Relaxed structures: I41/amd TiO2(101) on P-43m Cu3VS4(110)

4 cells of TiO2(101) on 2 of Cu3VS4(110), with [010] along [1-10]; the film is strained by +4.3% and −0.2% in the plane and −1.8% along its normal. The learned potential PET-MAD placed the film on the substrate, for up to three pairs of terminations. DFT then relaxed up to 6 Å on each side of the interface, with the rest of the substrate held and the rest of the film rigid, and the same atoms of each slab alone.

The interface (36 Cu, 96 O, 48 S, 48 Ti and 12 V atoms), relaxed in r2SCAN+rVV10:
240
Lattice="0 7.5549 0 -10.6843 0 0 0 0 57.6" pbc="T T F"
S -6.729 0.12 6.891
S -1.387 0.12 6.891
Cu -7.782 1.986 7.254
Cu -2.44 1.986 7.254
Cu -5.342 0.023 8.702
Cu 0 0.023 8.702
S -9.258 5.793 8.664
S -3.916 5.793 8.664
V -8.016 7.538 8.698
V -2.674 7.538 8.698
S -9.322 1.861 8.786
S -3.98 1.861 8.786
S -6.744 7.523 10.503
S -1.402 7.523 10.503
Cu -7.989 1.869 10.63
Cu -2.647 1.869 10.63
Cu -8.056 5.657 10.592
Cu -2.714 5.657 10.592
S -6.742 3.78 10.708
S -1.4 3.78 10.708
S -9.287 1.975 12.507
S -3.945 1.975 12.507
V -8.013 3.777 12.507
Cu -5.342 3.777 12.507
V -2.671 3.777 12.507
Cu 0 3.777 12.507
S -9.287 5.58 12.507
S -3.945 5.58 12.507
S -6.739 3.777 14.309
S -1.397 3.777 14.309
Cu -8.013 1.889 14.395
Cu -2.671 1.889 14.395
Cu -8.013 5.666 14.395
Cu -2.671 5.666 14.395
S -6.739 0 14.482
S -1.397 0 14.482
V -8.013 0 16.284
Cu -5.342 0 16.284
V -2.671 0 16.284
Cu 0 0 16.284
S -9.287 1.802 16.284
S -3.945 1.802 16.284
S -9.287 5.753 16.284
S -3.945 5.753 16.284
S -6.739 0 18.086
S -1.397 0 18.086
Cu -8.013 1.889 18.173
Cu -2.671 1.889 18.173
Cu -8.013 5.666 18.173
Cu -2.671 5.666 18.173
S -6.739 3.777 18.259
S -1.397 3.777 18.259
S -9.287 1.975 20.061
S -3.945 1.975 20.061
V -8.013 3.777 20.061
Cu -5.342 3.777 20.061
V -2.671 3.777 20.061
Cu 0 3.777 20.061
S -9.287 5.58 20.061
S -3.945 5.58 20.061
S -6.739 3.777 21.863
S -1.397 3.777 21.863
S -6.739 0 22.037
S -1.397 0 22.037
Cu -8.013 1.889 21.95
Cu -2.671 1.889 21.95
Cu -8.013 5.666 21.95
Cu -2.671 5.666 21.95
Cu -10.677 0.045 23.833
S -3.972 1.764 23.803
S -9.293 5.787 23.841
Cu -5.345 7.501 23.845
V -2.671 7.534 23.834
V -8.008 0.028 23.851
S -9.264 1.837 23.867
S -3.921 5.717 23.861
S -1.391 0.003 25.628
S -6.74 0.023 25.652
Cu -2.73 1.865 25.675
Cu -2.554 5.612 25.715
Cu -7.979 1.946 25.787
S -1.34 3.68 25.766
Cu -8.07 5.715 25.753
S -6.746 3.874 25.855
S -4.016 2.015 27.529
Cu -10.635 3.621 27.593
V -2.617 3.643 27.565
Cu -5.298 3.922 27.611
S -9.435 5.573 27.587
V -7.98 3.89 27.693
S -3.76 5.574 27.661
S -9.062 2.016 27.779
S -1.363 3.421 29.37
S -6.689 4.271 29.443
Cu -2.986 4.933 29.634
Cu -8.49 5.621 29.602
O -9.255 6.502 31.124
O -3.933 0.982 31.188
O -9.244 2.931 31.173
O -3.917 4.894 31.233
O -0.751 0.992 31.845
Ti -0.196 2.878 31.936
O -6.102 6.634 31.941
Ti -5.526 0.958 32.048
O -6.061 2.818 32.048
Ti -5.602 4.717 32.02
Ti -0.206 6.664 32.044
O -0.701 4.78 32.07
O -7.629 0.953 32.434
O -2.274 2.887 32.506
O -2.198 6.667 32.48
Ti -2.658 1.001 32.566
Ti -8.025 2.832 32.599
O -7.57 4.733 32.553
Ti -7.974 6.632 32.611
Ti -2.631 4.763 32.667
O -4.542 0.918 33.535
O -9.912 2.785 33.494
O -4.583 4.724 33.533
O -9.885 6.757 33.507
O -2.333 0.984 34.586
O -7.693 2.84 34.588
O -2.352 4.79 34.594
O -7.682 6.644 34.575
Ti -4.141 0.973 35.414
Ti -9.491 2.856 35.382
Ti -4.175 4.751 35.409
Ti -9.494 6.645 35.414
O -9.93 4.754 35.516
O -9.926 0.973 35.597
O -4.586 2.853 35.571
O -4.59 6.632 35.584
O -6.097 0.968 35.992
O -0.758 2.871 35.989
O -6.106 4.747 35.992
O -0.744 6.639 35.993
Ti -1.152 0.97 36.154
Ti -6.494 2.859 36.154
Ti -1.152 4.748 36.154
Ti -6.494 6.636 36.154
O -3.026 0.954 36.915
O -8.368 2.842 36.915
O -3.026 4.731 36.915
O -8.368 6.62 36.915
O -0.852 0.989 38.05
O -6.194 2.878 38.05
O -0.852 4.767 38.05
O -6.194 6.655 38.05
Ti -2.72 0.972 38.808
Ti -8.063 2.86 38.808
Ti -2.72 4.749 38.808
Ti -8.063 6.638 38.808
O -8.472 0.971 38.983
O -3.13 2.86 38.983
O -8.472 4.748 38.983
O -3.13 6.637 38.983
O -4.63 0.972 39.439
O -9.972 2.861 39.439
O -4.63 4.749 39.439
O -9.972 6.638 39.439
Ti -10.377 0.97 39.609
Ti -5.035 2.859 39.609
Ti -10.377 4.748 39.609
Ti -5.035 6.636 39.609
O -1.567 0.954 40.37
O -6.909 2.842 40.37
O -1.567 4.731 40.37
O -6.909 6.62 40.37
O -10.076 0.989 41.505
O -4.734 2.878 41.505
O -10.076 4.767 41.505
O -4.734 6.655 41.505
Ti -1.261 0.972 42.263
Ti -6.603 2.86 42.263
Ti -1.261 4.749 42.263
Ti -6.603 6.638 42.263
O -7.013 0.971 42.438
O -1.671 2.86 42.438
O -7.013 4.748 42.438
O -1.671 6.637 42.438
O -3.17 0.972 42.894
O -8.512 2.861 42.894
O -3.17 4.749 42.894
O -8.512 6.638 42.894
Ti -8.918 0.97 43.064
Ti -3.575 2.859 43.064
Ti -8.918 4.748 43.064
Ti -3.575 6.636 43.064
O -0.107 0.954 43.825
O -5.449 2.842 43.825
O -0.107 4.731 43.825
O -5.449 6.62 43.825
O -8.617 0.989 44.96
O -3.275 2.878 44.96
O -8.617 4.767 44.96
O -3.275 6.655 44.96
Ti -10.486 0.972 45.718
Ti -5.144 2.86 45.718
Ti -10.486 4.749 45.718
Ti -5.144 6.638 45.718
O -5.553 0.971 45.893
O -0.211 2.86 45.893
O -5.553 4.748 45.893
O -0.211 6.637 45.893
O -1.718 0.974 46.29
O -7.06 2.862 46.29
O -1.718 4.751 46.29
O -7.06 6.64 46.29
Ti -7.497 0.966 46.457
Ti -2.155 2.855 46.457
Ti -7.497 4.744 46.457
Ti -2.155 6.633 46.457
O -9.286 0.968 47.294
O -3.944 2.856 47.294
O -9.286 4.745 47.294
O -3.944 6.634 47.294
O -7.051 0.974 48.336
O -1.709 2.863 48.336
O -7.051 4.751 48.336
O -1.709 6.64 48.336
Ti -8.922 0.973 49.317
Ti -3.58 2.862 49.317
Ti -8.922 4.75 49.317
Ti -3.58 6.639 49.317
O -4.008 0.972 49.394
O -9.35 2.86 49.394
O -4.008 4.749 49.394
O -9.35 6.638 49.394
Ti -6.054 0.971 49.814
Ti -0.712 2.86 49.814
Ti -6.054 4.748 49.814
Ti -0.712 6.637 49.814
O -0.165 0.972 49.996
O -5.507 2.861 49.996
O -0.165 4.75 49.996
O -5.507 6.638 49.996
O -7.653 0.973 50.688
O -2.311 2.861 50.688
O -7.653 4.75 50.688
O -2.311 6.639 50.688

The strained slab of I41/amd TiO2(101) alone (96 O and 48 Ti atoms), relaxed in r2SCAN+rVV10:
144
Lattice="0 7.5549 0 -10.6843 0 0 0 0 33.6" pbc="T T F"
O -3.952 0.976 7.046
O -9.294 2.864 7.046
O -3.952 4.753 7.046
O -9.294 6.641 7.046
O -0.769 0.974 7.74
O -6.111 2.863 7.74
O -0.769 4.751 7.741
O -6.111 6.64 7.74
Ti -5.552 0.973 7.902
Ti -0.21 2.861 7.902
Ti -5.552 4.751 7.902
Ti -0.209 6.639 7.902
O -7.603 0.975 8.341
O -2.261 2.864 8.341
O -7.604 4.752 8.341
O -2.261 6.641 8.341
Ti -2.677 0.974 8.424
Ti -8.02 2.862 8.425
Ti -2.677 4.751 8.425
Ti -8.019 6.639 8.425
O -4.576 0.969 9.393
O -9.918 2.857 9.393
O -4.576 4.747 9.393
O -9.918 6.635 9.393
O -2.332 0.978 10.438
O -7.674 2.866 10.438
O -2.332 4.755 10.438
O -7.674 6.643 10.438
Ti -4.112 0.973 11.272
Ti -9.454 2.861 11.273
Ti -4.112 4.751 11.273
Ti -9.454 6.639 11.273
O -9.899 0.97 11.435
O -4.557 2.859 11.434
O -9.899 4.748 11.434
O -4.557 6.637 11.434
O -6.074 0.973 11.858
O -0.731 2.862 11.858
O -6.073 4.751 11.858
O -0.731 6.639 11.858
Ti -1.121 0.97 12.015
Ti -6.463 2.859 12.015
Ti -1.121 4.748 12.015
Ti -6.463 6.637 12.015
O -2.994 0.954 12.776
O -8.337 2.843 12.776
O -2.994 4.731 12.776
O -8.337 6.62 12.776
O -0.82 0.99 13.911
O -6.162 2.878 13.911
O -0.82 4.767 13.911
O -6.162 6.656 13.911
Ti -2.689 0.972 14.669
Ti -8.031 2.86 14.669
Ti -2.689 4.749 14.669
Ti -8.031 6.638 14.669
O -8.441 0.971 14.844
O -3.099 2.86 14.844
O -8.441 4.749 14.844
O -3.099 6.637 14.844
O -4.598 0.972 15.3
O -9.94 2.861 15.3
O -4.598 4.749 15.3
O -9.94 6.638 15.3
Ti -10.345 0.97 15.47
Ti -5.003 2.859 15.47
Ti -10.345 4.748 15.47
Ti -5.003 6.637 15.47
O -1.535 0.954 16.231
O -6.877 2.843 16.231
O -1.535 4.731 16.231
O -6.877 6.62 16.231
O -10.045 0.99 17.366
O -4.703 2.878 17.366
O -10.045 4.767 17.366
O -4.703 6.656 17.366
Ti -1.23 0.972 18.124
Ti -6.572 2.86 18.124
Ti -1.23 4.749 18.124
Ti -6.572 6.638 18.124
O -6.981 0.971 18.299
O -1.639 2.86 18.299
O -6.981 4.749 18.299
O -1.639 6.637 18.299
O -3.138 0.972 18.755
O -8.481 2.861 18.755
O -3.138 4.749 18.755
O -8.481 6.638 18.755
Ti -8.886 0.97 18.925
Ti -3.544 2.859 18.925
Ti -8.886 4.748 18.925
Ti -3.544 6.637 18.925
O -0.075 0.954 19.686
O -5.418 2.843 19.686
O -0.075 4.731 19.686
O -5.418 6.62 19.686
O -8.585 0.99 20.821
O -3.243 2.878 20.821
O -8.585 4.767 20.821
O -3.243 6.656 20.821
Ti -10.454 0.972 21.579
Ti -5.112 2.86 21.579
Ti -10.454 4.749 21.579
Ti -5.112 6.638 21.579
O -5.522 0.971 21.754
O -0.18 2.86 21.754
O -5.522 4.749 21.754
O -0.18 6.637 21.754
O -1.686 0.974 22.151
O -7.028 2.862 22.151
O -1.686 4.751 22.151
O -7.028 6.64 22.151
Ti -7.466 0.967 22.318
Ti -2.123 2.855 22.318
Ti -7.466 4.744 22.318
Ti -2.123 6.633 22.318
O -9.254 0.968 23.155
O -3.912 2.857 23.155
O -9.254 4.745 23.155
O -3.912 6.634 23.155
O -7.02 0.974 24.198
O -1.678 2.863 24.198
O -7.02 4.752 24.198
O -1.678 6.64 24.198
Ti -8.891 0.973 25.178
Ti -3.549 2.862 25.178
Ti -8.891 4.751 25.178
Ti -3.549 6.639 25.178
O -3.977 0.972 25.256
O -9.319 2.861 25.256
O -3.977 4.749 25.256
O -9.319 6.638 25.256
Ti -6.022 0.971 25.676
Ti -0.68 2.86 25.676
Ti -6.022 4.748 25.676
Ti -0.68 6.637 25.676
O -0.133 0.972 25.858
O -5.475 2.861 25.858
O -0.133 4.75 25.858
O -5.475 6.638 25.858
O -7.622 0.973 26.55
O -2.279 2.862 26.55
O -7.622 4.75 26.55
O -2.279 6.639 26.55
